Relaxed structures from a DFT study of C at the coincidence interface of Cu(111) with Si-terminated 3C-SiC(111)

They can include metastable forms and reference structures, such as a clean host or a free molecule. Learned potentials proposed many of the starting structures, and made any amorphous part.

A slab (C37Cu91Si36, net moment 6.5 μB), relaxed in r2SCAN with the first 31 atoms held:
164
Lattice="8.8487 2.1895 0 -6.3205 6.5684 0 0 0 35.41" pbc="T T F"
Si -2.102 2.193 14.074
Si 0.854 2.906 14.081
Si 3.801 3.646 14.077
Si -4.214 4.379 14.081
Si -1.255 5.105 14.096
Si 1.691 5.828 14.074
Si -6.311 6.565 14.053
Si -3.354 7.295 14.074
Si -0.404 8.031 14.081
C 4.23 1.941 14.643
C 2.111 4.127 14.643
C 5.064 4.869 14.643
C 1.278 1.195 14.693
C 7.186 2.686 14.693
C -0.829 3.401 14.708
C -2.944 5.589 14.708
C 0.008 6.327 14.708
C 2.941 7.057 14.693
Cu -1.25 2.238 16.516
Cu -0.014 4.308 16.505
Cu -2.566 4.429 16.505
Cu -3.741 6.535 16.516
Cu 1.226 6.544 16.516
Cu -6.311 6.565 16.517
Cu -1.185 6.579 16.505
Cu 1.317 2.078 16.568
Cu 3.895 2.175 16.596
Cu 6.401 2.278 16.568
Cu 2.481 4.3 16.596
Cu 5.029 4.463 16.596
Cu 3.686 6.581 16.568
Si -2.098 2.188 6.505
Si 0.852 2.918 6.505
Si 3.802 3.646 6.503
Si -4.202 4.375 6.505
Si -1.254 5.106 6.5
Si 1.694 5.834 6.505
Si -6.311 6.565 6.502
Si -3.359 7.295 6.505
Si -0.413 8.023 6.505
C 1.274 1.213 7.109
C 4.224 1.943 7.117
C 7.173 2.673 7.109
C -0.834 3.403 7.113
C 2.116 4.132 7.117
C 5.066 4.862 7.117
C -2.939 5.592 7.113
C 0.009 6.321 7.114
C 2.959 7.051 7.109
Si 1.274 1.214 9.018
Si 4.224 1.943 9.024
Si 7.172 2.673 9.018
Si -0.834 3.403 9.023
Si 2.116 4.132 9.024
Si 5.066 4.863 9.024
Si -2.939 5.593 9.023
Si 0.009 6.321 9.023
Si 2.959 7.051 9.018
C -0.412 1.699 9.636
C 2.537 2.427 9.642
C 5.489 3.159 9.643
C -2.519 3.891 9.647
C 0.429 4.618 9.647
C 3.379 5.35 9.643
C -4.626 6.079 9.636
C -1.674 6.807 9.647
C 1.274 7.538 9.636
Si -0.412 1.701 11.538
Si 2.539 2.428 11.546
Si 5.488 3.161 11.547
Si 3.378 5.349 11.546
Si -4.625 6.078 11.538
Si 1.272 7.538 11.538
Si -2.521 3.892 11.552
Si 0.429 4.616 11.552
Si -1.673 6.808 11.553
C -2.092 2.188 12.164
C 0.85 2.909 12.166
C 3.801 3.646 12.157
C -4.209 4.381 12.166
C -1.255 5.105 12.182
C 1.69 5.839 12.164
C -6.311 6.565 12.154
C -3.363 7.289 12.164
C -0.405 8.026 12.166
Cu -0.01 1.45 18.611
Cu 2.555 1.458 18.622
Cu 5.097 1.455 18.614
Cu -1.28 3.649 18.59
Cu 1.257 3.617 18.612
Cu 3.8 3.644 18.627
Cu 6.318 3.661 18.62
Cu 0.017 5.813 18.587
Cu 2.528 5.818 18.618
Cu -5.045 5.852 18.611
Cu -2.506 5.852 18.587
Cu 5.05 5.863 18.613
Cu 1.286 8.011 18.614
Cu 1.268 0.723 20.678
Cu -2.528 2.92 20.678
Cu -0.004 2.908 20.669
Cu 2.532 2.909 20.689
Cu 5.066 2.91 20.686
Cu 7.589 2.91 20.678
Cu -3.785 5.112 20.671
Cu -1.257 5.104 20.663
Cu 1.268 5.094 20.672
Cu 3.799 5.104 20.684
Cu -2.514 7.29 20.677
Cu 0.013 7.282 20.675
Cu 2.536 7.288 20.682
Cu -1.268 2.183 22.734
Cu 1.266 2.176 22.736
Cu 3.801 2.175 22.742
Cu 6.325 2.176 22.739
Cu -2.528 4.377 22.737
Cu 0 4.364 22.733
Cu 2.53 4.367 22.739
Cu 5.057 4.37 22.739
Cu 1.262 6.547 22.74
Cu -3.79 6.557 22.738
Cu -1.259 6.554 22.748
Cu 3.796 6.557 22.741
Cu 2.526 8.741 22.739
Cu -0.004 1.445 24.773
Cu 2.534 1.448 24.808
Cu 5.063 1.446 24.816
Cu -1.271 3.642 24.806
Cu 1.262 3.634 24.801
Cu 3.792 3.633 24.803
Cu 6.317 3.637 24.802
Cu -5.057 5.825 24.802
Cu -2.533 5.832 24.814
Cu -0.005 5.816 24.815
Cu 2.524 5.824 24.804
Cu 5.056 5.828 24.804
Cu 1.259 8.004 24.809
Cu 3.789 5.091 26.85
Cu 1.278 0.706 26.853
Cu -2.558 2.915 26.874
Cu -0.009 2.925 26.855
Cu 2.547 2.917 26.871
Cu 5.059 2.901 26.868
Cu 7.56 2.885 26.853
Cu -3.801 5.1 26.868
Cu -1.277 5.093 26.876
Cu 1.255 5.082 26.867
Cu -2.527 7.286 26.876
Cu -0.003 7.27 26.876
Cu 2.527 7.25 26.871
C -0.013 1.44 28.172
Cu 6.304 2.14 28.937
Cu 3.836 2.183 28.936
Cu -2.572 4.398 28.936
Cu -0.026 4.385 28.937
Cu 2.544 4.387 28.925
Cu 5.016 4.361 28.928
Cu 1.245 6.497 28.933
Cu 3.802 6.516 28.924
Cu -3.769 6.556 28.936
Cu -1.27 6.55 28.922
Cu -1.435 2.262 29.064
Cu 1.414 2.269 29.055
Cu 2.529 8.55 29.056
